Relaxed structures from a DFT study of Ti at the (11-23)[1-100] symmetric tilt grain boundary in hcp Ru

They can include metastable forms and reference structures, such as a clean host or a free molecule. Learned potentials proposed many of the starting structures, and made any amorphous part.

A periodic cell (Ru155Ti), relaxed in r2SCAN with the first 21 atoms held:
156
Lattice="7.0255 -5.8839 0 7.0255 5.8839 0 0 0 26.038" pbc="T T T"
Ru 4.684 -3.165 0
Ru 9.367 -3.165 0
Ru 7.025 2.719 0
Ru 1.209 0.243 0.578
Ru 5.892 0.243 0.578
Ru 10.576 0.243 0.578
Ru 6.915 -2.147 1.208
Ru 4.573 3.737 1.208
Ru 9.257 3.737 1.208
Ru 6.079 -4.632 1.687
Ru 3.737 1.252 1.687
Ru 8.42 1.252 1.687
Ru 7.972 -4.632 24.351
Ru 5.631 1.252 24.351
Ru 10.314 1.252 24.351
Ru 7.135 -2.147 24.83
Ru 4.794 3.737 24.83
Ru 9.478 3.737 24.83
Ru 3.475 0.243 25.46
Ru 8.159 0.243 25.46
Ru 12.842 0.243 25.46
Ru 4.514 -1.291 2.032
Ru 9.199 -1.292 2.033
Ru 6.856 4.593 2.031
Ru 8.398 -3.757 2.559
Ru 6.056 2.127 2.558
Ru 10.739 2.126 2.558
Ru 2.162 -0.33 3.078
Ru 6.846 -0.331 3.08
Ru 11.53 -0.331 3.079
Ru 6.056 -2.785 3.593
Ru 3.714 3.098 3.594
Ru 8.398 3.098 3.594
Ru 6.853 -5.278 4.079
Ru 4.512 0.608 4.077
Ru 9.194 0.608 4.078
Ru 3.717 -1.874 4.539
Ru 8.401 -1.875 4.541
Ru 6.06 4.009 4.538
Ru 2.154 1.543 5.032
Ru 6.838 1.542 5.031
Ru 11.52 1.543 5.03
Ru 1.377 -0.926 5.527
Ru 6.061 -0.926 5.525
Ru 10.745 -0.929 5.528
Ru 6.844 -3.405 6.014
Ru 4.501 2.482 6.019
Ru 9.184 2.479 6.018
Ru 3.71 0.002 6.505
Ru 8.392 -0.003 6.51
Ru 13.078 0 6.503
Ru 4.498 -2.48 6.994
Ru 9.182 -2.481 7.003
Ru 6.841 3.401 7.001
Ru 1.373 0.926 7.488
Ru 6.056 0.926 7.489
Ru 10.738 0.926 7.484
Ru 2.145 -1.542 7.981
Ru 6.833 -1.538 7.981
Ru 11.511 -1.545 7.98
Ru 6.045 -4.009 8.457
Ru 3.708 1.865 8.483
Ru 8.389 1.869 8.48
Ru 4.497 -0.607 8.936
Ru 9.177 -0.611 8.936
Ru 6.845 5.274 8.938
Ru 3.7 -3.093 9.41
Ru 8.381 -3.099 9.433
Ru 6.044 2.788 9.418
Ru 2.148 0.327 9.939
Ru 6.819 0.323 9.943
Ru 11.518 0.327 9.93
Ru 6.029 -2.133 10.467
Ru 10.717 -2.127 10.461
Ru 8.386 3.751 10.459
Ru 6.824 -4.623 10.929
Ru 4.498 1.295 10.968
Ru 9.182 1.288 10.987
Ru 3.716 -1.254 11.334
Ru 8.366 -1.245 11.345
Ru 6.051 4.632 11.334
Ru 4.526 -3.75 11.805
Ru 9.24 -3.73 11.836
Ru 6.905 2.158 11.81
Ru 10.574 -0.264 12.425
Ru 1.196 -0.237 12.436
Ru 5.894 -0.239 12.414
Ti 7.023 -2.858 13.02
Ru 4.691 3.154 13.024
Ru 9.348 3.156 13.012
Ru 3.473 -0.266 13.615
Ru 8.149 -0.243 13.627
Ru 12.85 -0.242 13.605
Ru 9.518 -3.755 14.235
Ru 4.806 -3.733 14.203
Ru 7.138 2.155 14.229
Ru 10.326 -1.256 14.705
Ru 5.679 -1.246 14.693
Ru 7.992 4.63 14.706
Ru 7.219 -4.626 15.111
Ru 4.861 1.288 15.053
Ru 9.545 1.294 15.069
Ru 3.33 -2.128 15.577
Ru 8.017 -2.133 15.574
Ru 5.659 3.75 15.581
Ru 2.526 0.325 16.11
Ru 7.226 0.323 16.097
Ru 11.897 0.326 16.101
Ru 5.663 -3.099 16.605
Ru 10.345 -3.094 16.628
Ru 8.001 2.787 16.62
Ru 4.868 -0.611 17.102
Ru 9.548 -0.607 17.103
Ru 7.201 5.273 17.102
Ru 8 -4.009 17.581
Ru 5.657 1.869 17.559
Ru 10.337 1.865 17.555
Ru 2.535 -1.547 18.059
Ru 7.212 -1.54 18.058
Ru 11.9 -1.543 18.058
Ru 7.99 0.925 18.55
Ru 3.308 0.925 18.554
Ru 12.673 0.926 18.551
Ru 4.865 -2.482 19.035
Ru 9.549 -2.481 19.045
Ru 7.207 3.4 19.038
Ru 0.971 -0.001 19.535
Ru 5.656 -0.003 19.528
Ru 10.338 0.002 19.534
Ru 7.203 -3.406 20.024
Ru 4.864 2.478 20.021
Ru 9.547 2.48 20.02
Ru 3.304 -0.93 20.51
Ru 7.987 -0.927 20.513
Ru 12.672 -0.927 20.511
Ru 2.529 1.543 21.008
Ru 7.211 1.541 21.009
Ru 11.895 1.542 21.006
Ru 5.649 -1.875 21.498
Ru 10.333 -1.873 21.5
Ru 7.991 4.009 21.501
Ru 7.197 -5.278 21.96
Ru 4.855 0.608 21.96
Ru 9.537 0.607 21.961
Ru 7.995 -2.784 22.445
Ru 5.652 3.099 22.444
Ru 10.337 3.099 22.444
Ru 2.522 -0.332 22.959
Ru 7.206 -0.332 22.958
Ru 11.889 -0.331 22.96
Ru 5.654 -3.757 23.479
Ru 3.312 2.125 23.48
Ru 7.995 2.127 23.481
Ru 4.852 -1.293 24.008
Ru 9.537 -1.292 24.01
Ru 7.195 4.592 24.01

A periodic cell (Ru155Ti), relaxed in r2SCAN with the first 21 atoms held:
156
Lattice="7.0255 -5.8839 0 7.0255 5.8839 0 0 0 26.038" pbc="T T T"
Ru 4.684 -3.165 0
Ru 9.367 -3.165 0
Ru 7.025 2.719 0
Ru 1.209 0.243 0.578
Ru 5.892 0.243 0.578
Ru 10.576 0.243 0.578
Ru 6.915 -2.147 1.208
Ru 4.573 3.737 1.208
Ru 9.257 3.737 1.208
Ru 6.079 -4.632 1.687
Ru 3.737 1.252 1.687
Ru 8.42 1.252 1.687
Ru 7.972 -4.632 24.351
Ru 5.631 1.252 24.351
Ru 10.314 1.252 24.351
Ru 7.135 -2.147 24.83
Ru 4.794 3.737 24.83
Ru 9.478 3.737 24.83
Ru 3.475 0.243 25.46
Ru 8.159 0.243 25.46
Ru 12.842 0.243 25.46
Ru 4.517 -1.29 2.035
Ru 9.202 -1.291 2.034
Ru 6.859 4.594 2.032
Ru 8.401 -3.754 2.558
Ru 6.059 2.13 2.559
Ru 10.743 2.129 2.557
Ru 2.168 -0.329 3.08
Ru 6.851 -0.329 3.08
Ru 11.535 -0.329 3.08
Ru 6.063 -2.784 3.596
Ru 3.721 3.101 3.595
Ru 8.403 3.101 3.594
Ru 6.86 -5.269 4.078
Ru 4.52 0.611 4.079
Ru 9.203 0.613 4.077
Ru 3.726 -1.87 4.541
Ru 8.411 -1.87 4.539
Ru 6.068 4.013 4.538
Ru 2.165 1.546 5.031
Ru 6.848 1.547 5.031
Ru 11.53 1.55 5.032
Ru 1.39 -0.919 5.528
Ru 6.073 -0.921 5.529
Ru 10.757 -0.921 5.528
Ru 6.856 -3.397 6.014
Ru 4.515 2.483 6.018
Ru 9.2 2.487 6.016
Ru 3.727 0.005 6.513
Ru 8.408 0.01 6.509
Ru 13.091 0.004 6.514
Ru 4.513 -2.474 6.998
Ru 9.192 -2.469 6.995
Ru 6.856 3.413 6.998
Ru 1.39 0.931 7.481
Ru 6.071 0.935 7.49
Ru 10.755 0.93 7.488
Ru 2.164 -1.541 7.986
Ru 6.845 -1.531 7.984
Ru 11.533 -1.537 7.983
Ru 6.069 -4.005 8.47
Ru 3.73 1.882 8.456
Ru 8.415 1.881 8.47
Ru 9.199 -0.6 8.944
Ru 6.86 5.285 8.937
Ru 4.522 -0.603 8.963
Ru 3.721 -3.085 9.428
Ru 8.403 -3.083 9.421
Ru 6.073 2.796 9.427
Ru 2.181 0.347 9.924
Ru 6.86 0.342 9.946
Ru 11.536 0.344 9.926
Ru 8.408 3.774 10.438
Ru 6.066 -2.137 10.458
Ru 10.743 -2.111 10.455
Ru 4.509 1.31 10.934
Ru 6.857 -4.588 10.973
Ru 9.192 1.282 10.995
Ru 8.429 -1.265 11.342
Ru 6.047 4.659 11.335
Ru 3.707 -1.24 11.362
Ru 4.587 -3.718 11.815
Ru 9.272 -3.731 11.812
Ru 6.956 2.213 11.817
Ru 1.223 -0.253 12.39
Ru 10.603 -0.258 12.405
Ti 5.887 -0.215 12.441
Ru 7.023 -2.786 13.024
Ru 4.682 3.088 12.999
Ru 9.357 3.111 13.021
Ru 8.096 -0.291 13.619
Ru 12.829 -0.287 13.643
Ru 3.391 -0.308 13.701
Ru 4.785 -3.754 14.23
Ru 9.47 -3.759 14.23
Ru 7.114 2.135 14.231
Ru 5.641 -1.26 14.706
Ru 10.331 -1.26 14.685
Ru 7.997 4.63 14.696
Ru 7.189 -4.615 15.065
Ru 4.833 1.259 15.067
Ru 9.522 1.267 15.055
Ru 3.294 -2.155 15.583
Ru 7.979 -2.144 15.563
Ru 5.627 3.737 15.572
Ru 2.5 0.318 16.137
Ru 7.194 0.319 16.112
Ru 11.872 0.314 16.109
Ru 5.643 -3.109 16.618
Ru 10.321 -3.102 16.619
Ru 7.985 2.778 16.618
Ru 4.841 -0.615 17.103
Ru 9.524 -0.621 17.089
Ru 7.181 5.261 17.094
Ru 7.976 -4.022 17.569
Ru 5.637 1.864 17.565
Ru 10.317 1.857 17.569
Ru 2.516 -1.556 18.061
Ru 7.199 -1.555 18.054
Ru 11.881 -1.556 18.055
Ru 7.974 0.914 18.549
Ru 12.657 0.916 18.547
Ru 3.293 0.912 18.554
Ru 4.851 -2.491 19.043
Ru 9.534 -2.489 19.041
Ru 7.192 3.396 19.041
Ru 0.956 -0.007 19.531
Ru 5.641 -0.007 19.534
Ru 10.323 -0.006 19.529
Ru 7.191 -3.412 20.021
Ru 4.85 2.471 20.022
Ru 9.533 2.469 20.022
Ru 3.293 -0.935 20.513
Ru 7.977 -0.935 20.51
Ru 12.661 -0.936 20.512
Ru 2.518 1.536 21.007
Ru 7.202 1.536 21.007
Ru 11.886 1.535 21.006
Ru 5.641 -1.88 21.498
Ru 10.325 -1.88 21.498
Ru 7.982 4.004 21.497
Ru 7.189 -5.28 21.961
Ru 4.847 0.603 21.962
Ru 9.531 0.603 21.96
Ru 7.989 -2.788 22.444
Ru 5.646 3.097 22.444
Ru 10.33 3.096 22.445
Ru 2.516 -0.335 22.959
Ru 7.2 -0.335 22.958
Ru 11.884 -0.335 22.959
Ru 5.65 -3.76 23.48
Ru 3.308 2.124 23.481
Ru 7.993 2.124 23.48
Ru 4.849 -1.294 24.007
Ru 9.533 -1.294 24.008
Ru 7.192 4.59 24.007

A periodic cell (Ru155Ti), relaxed in r2SCAN with the first 21 atoms held:
156
Lattice="7.0255 -5.8839 0 7.0255 5.8839 0 0 0 26.038" pbc="T T T"
Ru 4.684 -3.165 0
Ru 9.367 -3.165 0
Ru 7.025 2.719 0
Ru 1.209 0.243 0.578
Ru 5.892 0.243 0.578
Ru 10.576 0.243 0.578
Ru 6.915 -2.147 1.208
Ru 4.573 3.737 1.208
Ru 9.257 3.737 1.208
Ru 6.079 -4.632 1.687
Ru 3.737 1.252 1.687
Ru 8.42 1.252 1.687
Ru 7.972 -4.632 24.351
Ru 5.631 1.252 24.351
Ru 10.314 1.252 24.351
Ru 7.135 -2.147 24.83
Ru 4.794 3.737 24.83
Ru 9.478 3.737 24.83
Ru 3.475 0.243 25.46
Ru 8.159 0.243 25.46
Ru 12.842 0.243 25.46
Ru 4.516 -1.293 2.033
Ru 9.199 -1.291 2.034
Ru 6.857 4.593 2.032
Ru 8.398 -3.757 2.558
Ru 6.057 2.126 2.559
Ru 10.739 2.125 2.559
Ru 2.162 -0.333 3.081
Ru 6.848 -0.332 3.079
Ru 11.53 -0.332 3.08
Ru 6.057 -2.786 3.593
Ru 3.715 3.096 3.596
Ru 8.4 3.1 3.596
Ru 6.854 -5.277 4.077
Ru 4.513 0.607 4.078
Ru 9.198 0.606 4.076
Ru 3.719 -1.874 4.54
Ru 8.403 -1.877 4.539
Ru 6.06 4.006 4.54
Ru 2.156 1.541 5.032
Ru 6.839 1.544 5.031
Ru 11.523 1.54 5.032
Ru 1.379 -0.929 5.525
Ru 6.062 -0.928 5.525
Ru 10.746 -0.932 5.532
Ru 6.845 -3.403 6.017
Ru 4.502 2.477 6.024
Ru 9.187 2.474 6.026
Ru 3.712 -0.002 6.508
Ru 8.395 -0.002 6.509
Ru 13.083 0 6.506
Ru 4.502 -2.482 6.996
Ru 9.189 -2.477 6.996
Ru 6.841 3.398 6.994
Ru 1.374 0.927 7.488
Ru 6.057 0.918 7.484
Ru 10.741 0.923 7.488
Ru 2.144 -1.544 7.983
Ru 6.832 -1.548 7.976
Ru 11.513 -1.547 7.972
Ru 6.055 -4.016 8.473
Ru 3.705 1.862 8.495
Ru 8.395 1.869 8.472
Ru 4.507 -0.614 8.945
Ru 9.182 -0.618 8.947
Ru 6.844 5.279 8.946
Ru 3.704 -3.099 9.419
Ru 8.389 -3.099 9.443
Ru 6.039 2.787 9.42
Ru 2.162 0.303 9.919
Ru 6.825 0.329 9.909
Ru 11.528 0.335 9.93
Ru 10.728 -2.118 10.447
Ru 6.05 -2.148 10.48
Ru 8.388 3.752 10.46
Ru 6.781 -4.638 10.962
Ru 4.494 1.26 10.987
Ru 9.206 1.302 10.983
Ru 3.709 -1.249 11.333
Ru 8.342 -1.191 11.314
Ru 6.045 4.605 11.339
Ru 4.543 -3.746 11.821
Ru 6.916 2.132 11.807
Ti 9.273 -3.721 11.864
Ru 5.909 -0.275 12.41
Ru 10.573 -0.286 12.398
Ru 1.205 -0.244 12.409
Ru 7.073 -2.761 13.018
Ru 9.356 3.16 13.025
Ru 4.731 3.134 13.075
Ru 8.158 -0.258 13.623
Ru 12.834 -0.262 13.602
Ru 3.474 -0.246 13.605
Ru 4.798 -3.734 14.222
Ru 7.146 2.149 14.23
Ru 9.517 -3.74 14.26
Ru 5.659 -1.251 14.699
Ru 10.335 -1.246 14.694
Ru 7.984 4.644 14.71
Ru 7.198 -4.599 15.047
Ru 4.871 1.277 15.066
Ru 9.544 1.294 15.06
Ru 3.32 -2.129 15.581
Ru 8.001 -2.131 15.582
Ru 5.664 3.752 15.593
Ru 2.531 0.322 16.11
Ru 7.213 0.332 16.109
Ru 11.893 0.332 16.1
Ru 5.66 -3.096 16.613
Ru 10.348 -3.084 16.627
Ru 8.002 2.79 16.616
Ru 4.862 -0.613 17.094
Ru 9.544 -0.606 17.096
Ru 7.201 5.277 17.102
Ru 7.994 -4.011 17.563
Ru 5.653 1.872 17.568
Ru 10.337 1.872 17.563
Ru 2.532 -1.543 18.056
Ru 7.216 -1.546 18.054
Ru 11.896 -1.547 18.057
Ru 12.672 0.924 18.549
Ru 3.306 0.924 18.552
Ru 7.989 0.925 18.552
Ru 4.865 -2.477 19.04
Ru 9.546 -2.481 19.043
Ru 7.206 3.405 19.041
Ru 0.97 0.001 19.532
Ru 5.653 0 19.53
Ru 10.336 0.002 19.531
Ru 7.204 -3.405 20.019
Ru 4.861 2.478 20.022
Ru 9.545 2.479 20.021
Ru 3.303 -0.928 20.511
Ru 7.986 -0.926 20.511
Ru 12.67 -0.927 20.511
Ru 2.528 1.543 21.006
Ru 7.211 1.544 21.007
Ru 11.894 1.543 21.005
Ru 5.649 -1.874 21.498
Ru 10.331 -1.873 21.498
Ru 7.989 4.01 21.498
Ru 7.196 -5.275 21.961
Ru 4.855 0.609 21.96
Ru 9.538 0.609 21.96
Ru 7.994 -2.785 22.444
Ru 5.652 3.099 22.444
Ru 10.336 3.099 22.445
Ru 2.521 -0.332 22.958
Ru 7.205 -0.332 22.959
Ru 11.888 -0.331 22.958
Ru 5.653 -3.756 23.48
Ru 3.312 2.126 23.48
Ru 7.995 2.127 23.48
Ru 4.852 -1.292 24.008
Ru 9.536 -1.293 24.008
Ru 7.194 4.592 24.008

A periodic cell (Ru155Ti), relaxed in r2SCAN with the first 21 atoms held:
156
Lattice="7.0255 -5.8839 0 7.0255 5.8839 0 0 0 26.038" pbc="T T T"
Ru 4.684 -3.165 0
Ru 9.367 -3.165 0
Ru 7.025 2.719 0
Ru 1.209 0.243 0.578
Ru 5.892 0.243 0.578
Ru 10.576 0.243 0.578
Ru 6.915 -2.147 1.208
Ru 4.573 3.737 1.208
Ru 9.257 3.737 1.208
Ru 6.079 -4.632 1.687
Ru 3.737 1.252 1.687
Ru 8.42 1.252 1.687
Ru 7.972 -4.632 24.351
Ru 5.631 1.252 24.351
Ru 10.314 1.252 24.351
Ru 7.135 -2.147 24.83
Ru 4.794 3.737 24.83
Ru 9.478 3.737 24.83
Ru 3.475 0.243 25.46
Ru 8.159 0.243 25.46
Ru 12.842 0.243 25.46
Ru 4.518 -1.292 2.033
Ru 9.202 -1.29 2.033
Ru 6.861 4.592 2.033
Ru 8.402 -3.758 2.56
Ru 6.06 2.128 2.559
Ru 10.743 2.127 2.557
Ru 2.168 -0.331 3.081
Ru 6.851 -0.332 3.081
Ru 11.536 -0.331 3.078
Ru 6.063 -2.785 3.597
Ru 3.723 3.099 3.596
Ru 8.404 3.098 3.593
Ru 6.863 -5.273 4.077
Ru 4.522 0.607 4.078
Ru 9.205 0.609 4.075
Ru 3.728 -1.874 4.541
Ru 8.411 -1.874 4.54
Ru 6.071 4.009 4.541
Ru 2.166 1.545 5.028
Ru 6.851 1.538 5.036
Ru 11.534 1.542 5.028
Ru 1.391 -0.93 5.535
Ru 6.075 -0.929 5.532
Ru 10.758 -0.925 5.528
Ru 6.858 -3.406 6.021
Ru 4.516 2.481 6.016
Ru 9.2 2.479 6.023
Ru 3.727 -0.002 6.504
Ru 8.408 0.006 6.505
Ru 13.093 0.001 6.505
Ru 4.516 -2.487 7.003
Ru 9.198 -2.479 7
Ru 6.86 3.403 7
Ru 1.392 0.925 7.484
Ru 6.079 0.924 7.481
Ru 10.759 0.927 7.482
Ru 2.164 -1.545 7.978
Ru 6.858 -1.543 7.995
Ru 11.531 -1.538 7.978
Ru 6.067 -4.012 8.483
Ru 3.728 1.877 8.469
Ru 8.417 1.862 8.488
Ru 4.527 -0.607 8.939
Ru 6.862 5.272 8.945
Ru 9.205 -0.609 8.954
Ru 3.727 -3.092 9.42
Ru 8.399 -3.114 9.419
Ru 6.06 2.804 9.421
Ru 2.172 0.319 9.923
Ru 6.858 0.338 9.925
Ru 11.527 0.322 9.939
Ru 6.071 -2.136 10.459
Ru 10.793 -2.147 10.453
Ru 8.393 3.766 10.454
Ru 6.878 -4.589 10.988
Ru 4.529 1.288 10.959
Ru 9.216 1.322 10.956
Ru 3.725 -1.252 11.338
Ti 8.395 -1.31 11.403
Ru 6.068 4.636 11.35
Ru 9.284 -3.786 11.809
Ru 4.59 -3.729 11.817
Ru 6.933 2.133 11.81
Ru 1.215 -0.274 12.425
Ru 10.575 -0.259 12.397
Ru 5.862 -0.231 12.438
Ru 7.01 -2.775 13.037
Ru 4.675 3.134 13.011
Ru 9.369 3.132 13.024
Ru 3.455 -0.269 13.625
Ru 12.825 -0.258 13.627
Ru 8.079 -0.264 13.657
Ru 4.773 -3.736 14.239
Ru 9.453 -3.741 14.221
Ru 7.12 2.162 14.229
Ru 10.3 -1.257 14.682
Ru 5.646 -1.249 14.705
Ru 7.964 4.631 14.703
Ru 9.529 1.285 15.046
Ru 7.185 -4.609 15.081
Ru 4.838 1.287 15.059
Ru 3.293 -2.13 15.586
Ru 7.982 -2.141 15.582
Ru 5.633 3.755 15.58
Ru 2.504 0.329 16.105
Ru 7.189 0.335 16.114
Ru 11.863 0.324 16.105
Ru 5.636 -3.103 16.618
Ru 10.321 -3.097 16.613
Ru 7.982 2.79 16.616
Ru 4.841 -0.612 17.097
Ru 9.523 -0.61 17.093
Ru 7.179 5.274 17.099
Ru 7.976 -4.017 17.571
Ru 5.632 1.868 17.563
Ru 10.315 1.87 17.561
Ru 2.512 -1.546 18.056
Ru 7.195 -1.547 18.058
Ru 11.879 -1.547 18.056
Ru 3.29 0.925 18.55
Ru 7.972 0.922 18.552
Ru 12.654 0.924 18.551
Ru 4.847 -2.482 19.04
Ru 9.532 -2.481 19.04
Ru 7.189 3.401 19.041
Ru 0.955 0 19.532
Ru 5.638 -0.001 19.53
Ru 10.32 -0.001 19.529
Ru 7.189 -3.406 20.022
Ru 4.849 2.477 20.02
Ru 9.531 2.478 20.021
Ru 3.29 -0.927 20.511
Ru 7.975 -0.929 20.511
Ru 12.659 -0.929 20.511
Ru 2.517 1.542 21.006
Ru 7.2 1.541 21.007
Ru 11.883 1.541 21.006
Ru 5.639 -1.874 21.499
Ru 10.323 -1.874 21.498
Ru 7.98 4.009 21.499
Ru 7.187 -5.277 21.961
Ru 4.846 0.607 21.96
Ru 9.53 0.607 21.96
Ru 7.987 -2.786 22.443
Ru 5.645 3.099 22.443
Ru 10.329 3.098 22.443
Ru 2.516 -0.332 22.958
Ru 7.199 -0.333 22.958
Ru 11.883 -0.332 22.958
Ru 5.65 -3.757 23.48
Ru 3.308 2.126 23.48
Ru 7.992 2.126 23.48
Ru 4.85 -1.293 24.007
Ru 9.533 -1.293 24.006
Ru 7.192 4.592 24.009

A periodic cell (Ru155Ti), relaxed in r2SCAN with the first 21 atoms held:
156
Lattice="7.0255 -5.8839 0 7.0255 5.8839 0 0 0 26.038" pbc="T T T"
Ru 4.684 -3.165 0
Ru 9.367 -3.165 0
Ru 7.025 2.719 0
Ru 1.209 0.243 0.578
Ru 5.892 0.243 0.578
Ru 10.576 0.243 0.578
Ru 6.915 -2.147 1.208
Ru 4.573 3.737 1.208
Ru 9.257 3.737 1.208
Ru 6.079 -4.632 1.687
Ru 3.737 1.252 1.687
Ru 8.42 1.252 1.687
Ru 7.972 -4.632 24.351
Ru 5.631 1.252 24.351
Ru 10.314 1.252 24.351
Ru 7.135 -2.147 24.83
Ru 4.794 3.737 24.83
Ru 9.478 3.737 24.83
Ru 3.475 0.243 25.46
Ru 8.159 0.243 25.46
Ru 12.842 0.243 25.46
Ru 4.518 -1.293 2.033
Ru 9.201 -1.292 2.029
Ru 6.857 4.595 2.033
Ru 8.399 -3.757 2.557
Ru 6.057 2.128 2.559
Ru 10.742 2.128 2.56
Ru 2.164 -0.33 3.077
Ru 6.848 -0.332 3.082
Ru 11.535 -0.33 3.076
Ru 6.06 -2.787 3.598
Ru 3.717 3.1 3.596
Ru 8.401 3.094 3.604
Ru 6.858 -5.278 4.079
Ru 4.513 0.61 4.077
Ru 9.197 0.609 4.082
Ru 3.723 -1.877 4.537
Ru 8.399 -1.873 4.534
Ru 6.065 4.007 4.539
Ru 2.158 1.543 5.032
Ru 6.846 1.538 5.035
Ru 11.526 1.536 5.036
Ru 1.385 -0.929 5.529
Ru 6.067 -0.929 5.519
Ru 10.756 -0.924 5.524
Ru 6.852 -3.406 6.03
Ru 4.507 2.483 6.018
Ru 9.19 2.476 6.019
Ru 3.716 0.004 6.511
Ru 8.402 -0.011 6.526
Ru 13.085 -0.003 6.513
Ru 4.506 -2.477 6.998
Ru 9.196 -2.471 6.99
Ru 6.846 3.401 7.004
Ru 1.374 0.911 7.481
Ru 6.061 0.934 7.483
Ru 10.751 0.928 7.483
Ru 11.511 -1.551 7.991
Ru 2.155 -1.545 7.992
Ru 6.837 -1.538 7.977
Ru 6.049 -4.028 8.471
Ru 3.738 1.863 8.488
Ru 8.394 1.879 8.473
Ru 4.512 -0.614 8.942
Ru 9.193 -0.588 8.94
Ru 6.857 5.276 8.946
Ru 3.711 -3.099 9.424
Ti 8.382 -3.108 9.413
Ru 6.047 2.785 9.431
Ru 6.842 0.32 9.932
Ru 11.526 0.323 9.937
Ru 2.16 0.3 9.951
Ru 6.036 -2.124 10.478
Ru 10.744 -2.139 10.471
Ru 8.389 3.74 10.47
Ru 6.823 -4.624 11.011
Ru 4.499 1.281 10.999
Ru 9.195 1.281 10.986
Ru 3.721 -1.26 11.344
Ru 8.38 -1.259 11.345
Ru 6.057 4.623 11.342
Ru 4.555 -3.739 11.813
Ru 9.223 -3.725 11.818
Ru 6.912 2.136 11.812
Ru 1.216 -0.255 12.419
Ru 5.905 -0.266 12.419
Ru 10.578 -0.256 12.43
Ru 7.008 -2.749 13.01
Ru 4.703 3.146 13.045
Ru 9.361 3.144 13.024
Ru 3.476 -0.252 13.611
Ru 8.15 -0.257 13.628
Ru 12.836 -0.257 13.616
Ru 4.794 -3.742 14.23
Ru 9.504 -3.734 14.231
Ru 7.133 2.145 14.231
Ru 5.642 -1.254 14.705
Ru 10.327 -1.248 14.705
Ru 7.982 4.632 14.702
Ru 7.2 -4.6 15.051
Ru 4.851 1.288 15.064
Ru 9.537 1.289 15.058
Ru 3.315 -2.129 15.582
Ru 8 -2.135 15.579
Ru 5.655 3.753 15.587
Ru 2.519 0.327 16.104
Ru 7.208 0.324 16.101
Ru 11.891 0.329 16.107
Ru 5.654 -3.098 16.614
Ru 10.334 -3.101 16.618
Ru 7.994 2.785 16.616
Ru 4.854 -0.611 17.1
Ru 9.537 -0.61 17.1
Ru 7.195 5.275 17.099
Ru 7.987 -4.014 17.562
Ru 5.647 1.87 17.565
Ru 10.329 1.871 17.562
Ru 2.525 -1.545 18.055
Ru 7.209 -1.545 18.054
Ru 11.892 -1.545 18.058
Ru 7.983 0.926 18.55
Ru 3.299 0.924 18.55
Ru 12.667 0.925 18.551
Ru 4.858 -2.481 19.04
Ru 9.542 -2.481 19.04
Ru 7.2 3.402 19.04
Ru 0.965 0 19.531
Ru 5.649 -0.001 19.531
Ru 10.332 0 19.531
Ru 7.199 -3.406 20.02
Ru 4.856 2.478 20.021
Ru 9.541 2.478 20.02
Ru 3.299 -0.929 20.51
Ru 7.982 -0.928 20.51
Ru 12.666 -0.928 20.511
Ru 2.524 1.542 21.006
Ru 7.208 1.542 21.006
Ru 11.891 1.541 21.006
Ru 5.645 -1.874 21.498
Ru 10.328 -1.874 21.499
Ru 7.987 4.01 21.498
Ru 7.193 -5.276 21.96
Ru 4.851 0.607 21.96
Ru 9.535 0.608 21.96
Ru 7.991 -2.785 22.443
Ru 5.65 3.099 22.443
Ru 10.334 3.098 22.443
Ru 2.52 -0.332 22.958
Ru 7.203 -0.332 22.958
Ru 11.887 -0.332 22.958
Ru 5.652 -3.757 23.48
Ru 3.31 2.126 23.48
Ru 7.994 2.127 23.48
Ru 4.852 -1.292 24.008
Ru 9.535 -1.293 24.008
Ru 7.193 4.592 24.008
